Relaxed structures: Li(110) on Si-ended Ti3SiC2(0001) (312 MAX structure)

The metal film is strained to fit the substrate, and the learned potential PET-MAD placed it. DFT then relaxed the substrate's upper half and the film's two nearest planes, with the rest of the film rigid.

The interface (40 C, 40 Li, 20 Si and 60 Ti atoms), relaxed in r2SCAN+rVV10:
160
Lattice="-7.6538 2.6514 0 0 -10.6054 0 0 0 36.3329" pbc="T T F"
Ti -3.06 -8.837 5.5
Ti -7.653 -6.186 5.5
Ti -4.591 -6.186 5.5
Ti -1.53 -6.186 5.5
Ti -6.122 -3.534 5.5
Ti -3.06 -3.534 5.5
Ti -7.653 -0.883 5.5
Ti -4.591 -0.883 5.5
Ti -1.53 -0.883 5.5
Ti -6.122 1.769 5.5
C -1.53 -9.721 6.531
C -6.122 -7.069 6.531
C -3.061 -7.069 6.531
C -7.653 -4.418 6.531
C -4.591 -4.418 6.531
C -1.53 -4.418 6.531
C -6.122 -1.767 6.531
C -3.061 -1.767 6.531
C -7.653 0.885 6.531
C -4.591 0.885 6.531
Ti -4.591 -7.953 7.865
Ti -1.53 -7.953 7.865
Ti -6.122 -5.302 7.865
Ti -3.061 -5.302 7.865
Ti -7.653 -2.651 7.865
Ti -4.591 -2.651 7.865
Ti -1.53 -2.651 7.865
Ti -6.122 0.001 7.865
Ti -3.061 0.001 7.865
Ti -7.653 2.652 7.865
C -3.061 -8.837 9.128
C 0 -8.837 9.128
C -4.592 -6.186 9.128
C -1.53 -6.186 9.128
C -6.123 -3.534 9.128
C -3.061 -3.534 9.128
C 0 -3.534 9.128
C -4.592 -0.883 9.128
C -1.53 -0.883 9.128
C -6.123 1.768 9.128
Ti -1.531 -9.721 10.231
Ti -6.123 -7.07 10.231
Ti -3.061 -7.07 10.231
Ti 0 -7.07 10.231
Ti -4.592 -4.418 10.231
Ti -1.531 -4.418 10.231
Ti -6.123 -1.767 10.231
Ti -3.061 -1.767 10.231
Ti 0 -1.767 10.231
Ti -4.592 0.884 10.231
Si -4.592 -7.954 12.272
Si -1.531 -7.954 12.272
Si -6.123 -5.303 12.272
Si -3.062 -5.303 12.272
Si 0 -5.303 12.272
Si -4.592 -2.651 12.272
Si -1.531 -2.651 12.272
Si -6.123 0 12.272
Si -3.062 0 12.272
Si 0 0 12.272
Ti -1.527 -9.722 14.295
Ti -6.122 -7.068 14.297
Ti -3.062 -7.067 14.294
Ti -7.651 -4.417 14.298
Ti -4.591 -4.417 14.302
Ti -1.532 -4.417 14.299
Ti -6.12 -1.769 14.297
Ti -3.062 -1.769 14.3
Ti -0.001 -1.767 14.295
Ti -4.589 0.882 14.295
C -3.058 -8.839 15.401
C -7.652 -6.184 15.407
C -4.592 -6.183 15.407
C -1.531 -6.184 15.406
C -6.119 -3.535 15.412
C -3.062 -3.534 15.415
C -7.652 -0.884 15.405
C -4.59 -0.887 15.409
C -1.528 -0.885 15.406
C -6.122 1.769 15.402
Ti -1.528 -7.951 16.666
Ti -4.591 -7.95 16.675
Ti -6.118 -5.296 16.693
Ti -3.067 -5.302 16.689
Ti -7.647 -2.651 16.678
Ti -4.588 -2.658 16.695
Ti -1.537 -2.647 16.689
Ti -6.122 0 16.669
Ti -3.051 -0.002 16.68
Ti -0.001 -0.006 16.683
C -4.586 0.885 17.94
C -1.53 -9.728 17.962
C -6.114 -7.084 17.959
C -3.072 -7.061 17.955
C -7.637 -4.408 17.964
C -4.602 -4.415 18.027
C -1.537 -4.427 17.954
C -6.121 -1.77 17.958
C -3.041 -1.774 17.987
C -0.005 -1.752 17.984
Ti -3.05 -8.829 19.046
Ti -0.005 -8.834 19.024
Ti -1.519 -6.203 19.04
Ti -0.011 -3.529 19.032
Ti -4.587 -0.873 19.027
Ti -4.61 -6.21 19.098
Ti -3.05 -3.551 19.1
Ti -6.123 -3.507 19.133
Ti -1.523 -0.872 19.125
Ti -6.099 1.748 19.059
Si -4.543 -8.088 21.12
Si -1.473 -8.094 21.126
Si -1.478 -2.646 21.106
Si -4.315 -2.431 21.107
Si -3.275 0.225 21.149
Si -7.088 -7.659 21.172
Si -3.006 -5.944 21.184
Si -6.517 -5.204 21.152
Si -0.431 -4.955 21.164
Si -6.115 -0.59 21.173
Li -6.166 -3.24 22.808
Li -1.392 -0.697 22.768
Li -3.044 -3.813 22.872
Li -4.839 -6.293 22.975
Li -6.03 1.5 23.022
Li -3.031 -8.748 23.169
Li -1.445 -6.307 23.183
Li -7.64 -6.165 23.247
Li -0.122 -3.501 23.245
Li -4.435 -0.915 23.221
Li -5.717 -4.633 25.686
Li -6.461 -7.534 25.8
Li -3.394 -6.464 25.764
Li -2.579 -3.527 25.83
Li -1.874 -0.611 25.765
Li -1.142 -8.299 25.917
Li -0.305 -5.407 25.852
Li -4.962 -1.76 25.927
Li -7.181 0.191 25.902
Li -4.2 1.202 25.861
Li -2.655 -8.779 28.33
Li -4.951 -6.923 28.33
Li -1.889 -5.863 28.33
Li -7.247 -5.067 28.33
Li -4.186 -4.007 28.33
Li -1.124 -2.946 28.33
Li -6.482 -2.151 28.33
Li -3.42 -1.09 28.33
Li -0.359 -0.03 28.33
Li -5.716 0.766 28.33
Li -1.124 -8.249 30.786
Li -6.482 -7.454 30.786
Li -3.42 -6.393 30.786
Li -0.359 -5.332 30.786
Li -5.716 -4.537 30.786
Li -2.655 -3.476 30.786
Li -4.951 -1.621 30.786
Li -1.889 -0.56 30.786
Li -7.247 0.235 30.786
Li -4.186 1.296 30.786

The substrate's slab alone (40 C, 20 Si and 60 Ti atoms), relaxed in r2SCAN+rVV10:
120
Lattice="-7.6538 2.6514 0 0 -10.6054 0 0 0 36.3329" pbc="T T F"
Ti -3.06 -8.837 5.5
Ti -7.653 -6.186 5.5
Ti -4.591 -6.186 5.5
Ti -1.53 -6.186 5.5
Ti -6.122 -3.534 5.5
Ti -3.06 -3.534 5.5
Ti -7.653 -0.883 5.5
Ti -4.591 -0.883 5.5
Ti -1.53 -0.883 5.5
Ti -6.122 1.769 5.5
C -1.53 -9.721 6.531
C -6.122 -7.069 6.531
C -3.061 -7.069 6.531
C -7.653 -4.418 6.531
C -4.591 -4.418 6.531
C -1.53 -4.418 6.531
C -6.122 -1.767 6.531
C -3.061 -1.767 6.531
C -7.653 0.885 6.531
C -4.591 0.885 6.531
Ti -4.591 -7.953 7.865
Ti -1.53 -7.953 7.865
Ti -6.122 -5.302 7.865
Ti -3.061 -5.302 7.865
Ti -7.653 -2.651 7.865
Ti -4.591 -2.651 7.865
Ti -1.53 -2.651 7.865
Ti -6.122 0.001 7.865
Ti -3.061 0.001 7.865
Ti -7.653 2.652 7.865
C -3.061 -8.837 9.128
C 0 -8.837 9.128
C -4.592 -6.186 9.128
C -1.53 -6.186 9.128
C -6.123 -3.534 9.128
C -3.061 -3.534 9.128
C 0 -3.534 9.128
C -4.592 -0.883 9.128
C -1.53 -0.883 9.128
C -6.123 1.768 9.128
Ti -1.531 -9.721 10.231
Ti -6.123 -7.07 10.231
Ti -3.061 -7.07 10.231
Ti 0 -7.07 10.231
Ti -4.592 -4.418 10.231
Ti -1.531 -4.418 10.231
Ti -6.123 -1.767 10.231
Ti -3.061 -1.767 10.231
Ti 0 -1.767 10.231
Ti -4.592 0.884 10.231
Si -4.592 -7.954 12.272
Si -1.531 -7.954 12.272
Si -6.123 -5.303 12.272
Si -3.062 -5.303 12.272
Si 0 -5.303 12.272
Si -4.592 -2.651 12.272
Si -1.531 -2.651 12.272
Si -6.123 0 12.272
Si -3.062 0 12.272
Si 0 0 12.272
Ti -1.531 -9.726 14.295
Ti -6.124 -7.071 14.293
Ti -3.061 -7.069 14.291
Ti -7.649 -4.418 14.295
Ti -4.591 -4.416 14.304
Ti -1.531 -4.417 14.302
Ti -6.123 -1.767 14.301
Ti -3.062 -1.768 14.304
Ti -0.002 -1.77 14.302
Ti -4.593 0.879 14.3
C -3.061 -8.84 15.4
C 0.001 -8.839 15.403
C -4.591 -6.187 15.401
C -1.529 -6.182 15.398
C -6.119 -3.534 15.408
C -3.065 -3.531 15.413
C -0.001 -3.533 15.413
C -4.595 -0.886 15.414
C -1.53 -0.888 15.411
C -6.123 1.764 15.404
Ti -4.591 -7.947 16.666
Ti -1.527 -7.949 16.653
Ti -6.112 -5.303 16.684
Ti -3.071 -5.304 16.687
Ti -7.644 -2.65 16.681
Ti -4.593 -2.647 16.692
Ti -1.538 -2.648 16.696
Ti -6.126 -0.005 16.693
Ti -3.064 -0.01 16.687
Ti -0.001 -0.008 16.676
C -6.101 -7.08 17.949
C -3.061 -7.044 17.944
C -1.527 -9.734 17.952
C -7.641 -4.412 17.95
C -4.603 -4.428 18.005
C -1.537 -4.425 17.962
C -6.125 -1.773 17.964
C -3.062 -1.76 17.999
C -0.017 -1.752 18.027
C -4.595 0.868 17.973
Ti -3.047 -8.818 19.002
Ti -7.646 -6.173 19.006
Ti -1.525 -6.208 19.029
Ti -6.093 1.79 19.043
Ti -4.599 -6.215 19.125
Ti -6.093 -3.535 19.103
Ti -3.064 -3.541 19.071
Ti -0.03 -3.547 19.057
Ti -4.609 -0.896 19.102
Ti -1.55 -0.859 19.115
Si -1.497 -8.17 21.106
Si -6.677 -7.477 21.144
Si -4.467 -2.855 21.138
Si -4.412 -8.118 21.165
Si -6.288 -1.419 21.167
Si -2.818 -6.229 21.274
Si -6.766 -5.166 21.305
Si -2.052 -2.358 21.252
Si -3.056 0.501 21.32
Si -1.024 -4.486 21.427

The strained film alone (40 Li atoms), relaxed in r2SCAN+rVV10:
40
Lattice="-7.6538 2.6514 0 0 -10.6054 0 0 0 36.3329" pbc="T T F"
Li -1.44 -0.914 23.034
Li -3.136 -3.544 23.184
Li -4.526 -0.824 23.292
Li -7.599 -6.18 23.362
Li -4.637 -6.237 23.362
Li -1.576 -6.192 23.444
Li -0.047 -3.58 23.382
Li -6.147 -3.465 23.356
Li -6.081 1.694 23.422
Li -2.964 -8.838 23.45
Li -1.9 -0.621 25.717
Li -6.473 -7.501 25.848
Li -5.633 -4.709 25.836
Li -2.539 -3.608 25.823
Li -4.939 -1.798 25.826
Li -1.111 -8.308 25.871
Li -3.357 -6.527 25.858
Li -0.242 -5.448 25.861
Li -7.193 0.19 25.864
Li -4.235 1.185 25.874
Li -2.655 -8.779 28.33
Li -4.951 -6.923 28.33
Li -1.889 -5.863 28.33
Li -7.247 -5.067 28.33
Li -4.186 -4.007 28.33
Li -1.124 -2.946 28.33
Li -6.482 -2.151 28.33
Li -3.42 -1.09 28.33
Li -0.359 -0.03 28.33
Li -5.716 0.766 28.33
Li -1.124 -8.249 30.786
Li -6.482 -7.454 30.786
Li -3.42 -6.393 30.786
Li -0.359 -5.332 30.786
Li -5.716 -4.537 30.786
Li -2.655 -3.476 30.786
Li -4.951 -1.621 30.786
Li -1.889 -0.56 30.786
Li -7.247 0.235 30.786
Li -4.186 1.296 30.786

The substrate's slab alone (40 C, 20 Si and 60 Ti atoms), relaxed in r2SCAN+rVV10:
120
Lattice="-7.6538 2.6514 0 0 -10.6054 0 0 0 36.3329" pbc="T T F"
Ti -3.06 -8.837 5.5
Ti -7.653 -6.186 5.5
Ti -4.591 -6.186 5.5
Ti -1.53 -6.186 5.5
Ti -6.122 -3.534 5.5
Ti -3.06 -3.534 5.5
Ti -7.653 -0.883 5.5
Ti -4.591 -0.883 5.5
Ti -1.53 -0.883 5.5
Ti -6.122 1.769 5.5
C -1.53 -9.721 6.531
C -6.122 -7.069 6.531
C -3.061 -7.069 6.531
C -7.653 -4.418 6.531
C -4.591 -4.418 6.531
C -1.53 -4.418 6.531
C -6.122 -1.767 6.531
C -3.061 -1.767 6.531
C -7.653 0.885 6.531
C -4.591 0.885 6.531
Ti -4.591 -7.953 7.865
Ti -1.53 -7.953 7.865
Ti -6.122 -5.302 7.865
Ti -3.061 -5.302 7.865
Ti -7.653 -2.651 7.865
Ti -4.591 -2.651 7.865
Ti -1.53 -2.651 7.865
Ti -6.122 0.001 7.865
Ti -3.061 0.001 7.865
Ti -7.653 2.652 7.865
C -3.061 -8.837 9.128
C 0 -8.837 9.128
C -4.592 -6.186 9.128
C -1.53 -6.186 9.128
C -6.123 -3.534 9.128
C -3.061 -3.534 9.128
C 0 -3.534 9.128
C -4.592 -0.883 9.128
C -1.53 -0.883 9.128
C -6.123 1.768 9.128
Ti -1.531 -9.721 10.231
Ti -6.123 -7.07 10.231
Ti -3.061 -7.07 10.231
Ti 0 -7.07 10.231
Ti -4.592 -4.418 10.231
Ti -1.531 -4.418 10.231
Ti -6.123 -1.767 10.231
Ti -3.061 -1.767 10.231
Ti 0 -1.767 10.231
Ti -4.592 0.884 10.231
Si -4.592 -7.954 12.272
Si -1.531 -7.954 12.272
Si -6.123 -5.303 12.272
Si -3.062 -5.303 12.272
Si 0 -5.303 12.272
Si -4.592 -2.651 12.272
Si -1.531 -2.651 12.272
Si -6.123 0 12.272
Si -3.062 0 12.272
Si 0 0 12.272
Ti -1.531 -9.722 14.297
Ti -6.123 -7.07 14.297
Ti -3.062 -7.07 14.297
Ti 0 -7.07 14.297
Ti -4.592 -4.419 14.297
Ti -1.531 -4.419 14.297
Ti -6.123 -1.768 14.297
Ti -3.062 -1.768 14.297
Ti 0 -1.768 14.297
Ti -4.592 0.884 14.297
C -3.062 -8.838 15.407
C 0 -8.838 15.407
C -4.592 -6.186 15.407
C -1.531 -6.186 15.407
C -6.123 -3.535 15.407
C -3.062 -3.535 15.407
C 0 -3.535 15.407
C -4.592 -0.884 15.407
C -1.531 -0.884 15.407
C -6.123 1.768 15.407
Ti -4.592 -7.954 16.686
Ti -1.531 -7.954 16.686
Ti -6.123 -5.303 16.686
Ti -3.061 -5.303 16.686
Ti 0 -5.303 16.686
Ti -4.592 -2.651 16.686
Ti -1.531 -2.651 16.686
Ti -6.123 0 16.686
Ti -3.061 0 16.686
Ti 0 0 16.686
C -1.531 -9.721 17.97
C -6.123 -7.07 17.97
C -3.062 -7.07 17.97
C 0 -7.07 17.97
C -4.592 -4.419 17.97
C -1.531 -4.419 17.97
C -6.123 -1.767 17.97
C -3.062 -1.767 17.97
C 0 -1.767 17.97
C -4.592 0.884 17.97
Ti -3.062 -8.838 19.074
Ti 0 -8.838 19.074
Ti -4.593 -6.186 19.074
Ti -1.531 -6.186 19.074
Ti -6.123 -3.535 19.074
Ti -3.062 -3.535 19.074
Ti 0 -3.535 19.074
Ti -4.593 -0.884 19.074
Ti -1.531 -0.884 19.074
Ti -6.123 1.768 19.074
Si -0.002 -10.604 21.218
Si -4.594 -7.952 21.218
Si -1.532 -7.952 21.218
Si -6.125 -5.301 21.218
Si -3.063 -5.301 21.218
Si -0.002 -5.301 21.218
Si -4.594 -2.65 21.218
Si -1.532 -2.65 21.218
Si -6.125 0.002 21.218
Si -3.063 0.002 21.218

The strained film alone (40 Li atoms), relaxed in r2SCAN+rVV10:
40
Lattice="-7.6538 2.6514 0 0 -10.6054 0 0 0 36.3329" pbc="T T F"
Li -2.398 -8.85 23.514
Li -4.694 -6.994 23.514
Li -1.632 -5.933 23.514
Li -6.99 -5.138 23.514
Li -3.928 -4.077 23.514
Li -0.867 -3.017 23.514
Li -6.225 -2.221 23.514
Li -3.163 -1.161 23.514
Li -0.102 -0.1 23.514
Li -5.459 0.695 23.514
Li -0.867 -8.319 25.97
Li -6.225 -7.524 25.97
Li -3.163 -6.463 25.97
Li -0.102 -5.403 25.97
Li -5.459 -4.607 25.97
Li -2.398 -3.547 25.97
Li -4.694 -1.691 25.97
Li -1.632 -0.63 25.97
Li -6.99 0.165 25.97
Li -3.928 1.226 25.97
Li -2.398 -8.85 28.427
Li -4.694 -6.994 28.427
Li -1.632 -5.933 28.427
Li -6.99 -5.138 28.427
Li -3.928 -4.077 28.427
Li -0.867 -3.017 28.427
Li -6.225 -2.221 28.427
Li -3.163 -1.161 28.427
Li -0.102 -0.1 28.427
Li -5.459 0.695 28.427
Li -0.867 -8.319 30.883
Li -6.225 -7.524 30.883
Li -3.163 -6.463 30.883
Li -0.102 -5.403 30.883
Li -5.459 -4.607 30.883
Li -2.398 -3.547 30.883
Li -4.694 -1.691 30.883
Li -1.632 -0.63 30.883
Li -6.99 0.165 30.883
Li -3.928 1.226 30.883
